Relaxed structures from a DFT study of the reaction Si-O + NH3 → Si-NH2 + H-O of one molecule with one Si-O bond in phosphosilicate glass with one P to eight Si (modelled as Si32P4O74)

They can include metastable forms, forms that only their symmetry keeps from distorting, and reference structures, such as a clean host or a free molecule. Many lattices were held, and may come from another functional. Learned potentials proposed many of the starting structures, and made any amorphous part.

A cell of the film with the gas or its products, at a minimum along the reaction's path (3 H, 1 N, 74 O, 4 P and 32 Si atoms), relaxed in r2SCAN+rVV10:
114
Lattice="11.4814 -0.0971 -0.2241 -0.0976 11.6864 0.1578 -0.2229 0.1594 11.5289" pbc="T T T"
O 7.678 3.287 0.047
Si 3.492 8.213 0.07
O 9.041 8.234 0.086
Si 11.229 2.116 0.323
Si 9.106 3.98 0.308
O 10.21 0.889 0.709
P 5.845 7.119 1.047
O 3.071 9.472 0.953
O 2.265 0.191 1.128
O 4.279 7.153 1.052
O 1.297 5.077 1.21
O 6.473 8.429 1.202
O 8.399 10.681 1.156
O 5.536 1.057 1.3
O 0.441 8.197 1.52
O 10.776 10.397 1.657
P 9.615 11.435 1.839
O 0.536 2.736 1.9
O 9.404 3.772 1.862
H 9.785 4.68 2.121
H 9.439 6.851 2.078
Si 2.732 10.576 2.064
P 1.427 3.999 2.179
O 6.245 6.172 2.187
O 2.881 3.419 2.331
H 10.943 6.298 2.509
N 9.943 6.117 2.571
Si 0.172 9.35 2.625
Si 5.166 0.51 2.791
O 4.059 10.934 2.884
O 9.432 0.185 3.036
O 5.464 3.909 3.016
O 1.586 10.007 3.053
Si 4.06 3.234 3.461
Si 6.21 5.249 3.527
O 6.46 0.015 3.613
O 4.365 1.667 3.62
O 1.021 4.44 3.627
O 10.846 8.688 3.655
O 7.738 5.081 3.953
Si 9.263 5.573 4.061
O 10.165 4.335 4.557
O 3.546 3.998 4.793
O 5.366 5.839 4.782
Si 0.191 3.886 4.916
O 0.372 2.279 4.993
O 9.334 6.876 5.009
Si 10.584 7.907 5.047
O 2.9 6.652 5.152
Si 6.868 11.28 5.235
O 7.907 10.047 5.304
Si 3.937 5.442 5.469
O 0.389 7.122 5.632
O 7.544 0.881 5.848
O 1.906 9.108 5.916
O 10.164 0.768 6.132
Si 1.894 7.491 6.116
O 5.567 10.809 6.104
O 10.147 8.964 6.183
Si 0.232 1.315 6.307
O 0.767 4.491 6.303
O 1.047 11.675 6.339
Si 8.597 9.28 6.555
Si 8.792 1.399 6.706
O 8.794 3.006 6.651
O 7.707 7.979 6.913
O 4.513 8.632 6.928
Si 1.866 10.395 6.884
O 3.913 5.186 7.071
P 4.7 10.065 7.137
O 3.395 10.934 7.084
O 8.355 5.466 7.441
O 0.632 2.254 7.602
O 2.093 6.987 7.649
Si 0.554 3.882 7.808
Si 8.96 4.037 7.884
O 8.655 10.165 7.885
Si 7.737 6.838 8.039
O 10.563 4.162 8.194
Si 2.88 5.696 8.245
O 8.739 0.951 8.283
O 1.336 9.862 8.313
O 5.316 10.436 8.529
O 1.785 4.539 8.643
O 6.256 6.612 8.637
O 10.928 11.369 8.781
Si 9.32 11.233 8.884
O 8.019 3.462 9.079
O 8.698 7.33 9.24
O 3.803 6.083 9.528
Si 0.695 10.622 9.579
O 5.66 4.328 9.823
Si 5.388 5.909 9.791
Si 6.804 3.239 10.125
Si 5.278 10.058 10.116
O 6.038 1.817 10.241
O 1.835 11.599 10.173
O 4.257 8.825 10.393
O 9.078 10.767 10.386
O 6.793 9.73 10.492
O 10.862 7.01 10.664
Si 9.255 7.087 10.724
O 0.215 9.592 10.716
O 3.463 1.809 11.006
O 4.745 11.293 10.983
O 0.72 1.94 11.075
O 10.12 3.376 11.078
O 1.934 7.663 11.076
Si 2.05 1.027 11.179
Si 4.945 1.158 11.241
O 5.918 6.521 11.233
O 8.742 5.683 11.327
Si 8.147 9.861 11.348
Si 0.444 8.161 11.447

A cell of the film after the reaction (3 H, 1 N, 74 O, 4 P and 32 Si atoms), relaxed in r2SCAN+rVV10:
114
Lattice="11.4814 -0.0971 -0.2241 -0.0976 11.6864 0.1578 -0.2229 0.1594 11.5289" pbc="T T T"
O 10.349 3.489 -0.052
Si 5.203 1.057 -0.014
O 8.965 8.28 0.016
O 7.678 3.65 0.296
Si 3.461 8.266 0.307
Si 11.263 2.263 0.4
O 10.367 0.874 0.489
Si 9.127 4.348 0.649
O 8.348 10.857 0.82
O 2.057 0.214 1.088
P 5.858 7.188 1.137
O 6.462 8.52 1.16
O 3.031 9.524 1.189
O 1.313 4.985 1.301
O 4.292 7.217 1.268
O 0.206 8.517 1.351
P 9.504 -0.012 1.475
O 5.498 1.064 1.583
H 10.817 5.593 1.789
H 9.497 6.559 1.838
N 9.788 5.58 1.916
O 0.461 2.713 2.095
O 10.4 10.589 2.1
O 9.113 3.487 2.227
Si 2.513 10.687 2.164
P 1.428 3.945 2.318
O 6.382 6.319 2.305
H 8.874 2.535 2.386
O 8.895 0.804 2.528
O 2.821 3.259 2.477
Si -0.074 9.445 2.627
O 5.292 4.066 2.895
Si 5.043 0.514 3.039
O 1.315 10.127 3.094
O 3.718 11.162 3.096
Si 9.283 4.782 3.524
Si 6.227 5.23 3.522
O 10.712 8.411 3.471
Si 4.052 3.277 3.563
O 1.065 4.501 3.732
O 4.505 1.778 3.906
O 7.691 4.734 3.868
O 6.121 11.429 3.973
O 10.199 3.745 4.396
O 9.63 6.192 4.38
Si 10.582 7.412 4.736
O 3.565 4.08 4.871
O 5.509 5.795 4.867
Si 0.274 3.777 4.971
O 0.83 2.259 5.056
O 3.093 6.739 5.191
O 7.96 9.888 5.154
Si 6.971 11.164 5.3
O 0.549 6.985 5.4
Si 4.056 5.49 5.542
O 7.795 0.843 5.576
O 9.997 8.322 5.925
O 1.915 9.076 5.918
O 10.343 0.959 6.002
Si 1.933 7.463 6.066
Si 0.446 1.332 6.34
O 1.155 11.642 6.337
O 0.557 4.487 6.391
Si 8.603 8.984 6.351
Si 8.905 1.395 6.595
O 6.03 10.798 6.592
O 3.618 10.952 6.666
O 8.735 2.979 6.792
O 7.592 7.798 6.792
Si 2.076 10.41 6.789
O 3.972 5.222 7.139
O 4.668 8.678 7.118
P 4.813 10.123 7.261
O 2.075 6.968 7.615
O 8.941 9.947 7.585
O 0.767 2.236 7.677
O 8.329 5.373 7.69
Si 0.538 3.851 7.898
O 8.798 0.729 8.081
Si 8.943 3.934 8.088
Si 7.695 6.811 8.065
Si 2.888 5.715 8.272
O 1.78 10.036 8.331
O 10.561 4.012 8.37
O 11.062 11.287 8.545
Si 9.46 11.042 8.627
O 1.788 4.561 8.659
O 4.895 10.636 8.734
O 6.249 6.668 8.761
O 8.706 7.53 9.106
O 8.086 3.297 9.316
Si 0.9 10.764 9.465
O 3.787 6.092 9.578
O 5.718 4.356 9.89
Si 5.372 5.925 9.882
O 1.924 0.219 9.964
O 9.177 10.574 10.123
O 6.734 9.803 10.338
Si 5.167 10.143 10.263
Si 6.877 3.349 10.398
O 10.86 7.185 10.548
O 6.141 1.921 10.649
Si 9.242 7.199 10.583
O 4.189 8.898 10.61
O 0.444 9.715 10.578
O 8.708 5.771 11.061
Si 8.126 9.888 11.136
Si 2.039 1.203 11.233
O 3.511 1.884 11.234
O 0.802 2.258 11.152
O 4.786 11.356 11.234
O 1.917 7.685 11.309
O 5.832 6.519 11.354
Si 0.437 8.319 11.376
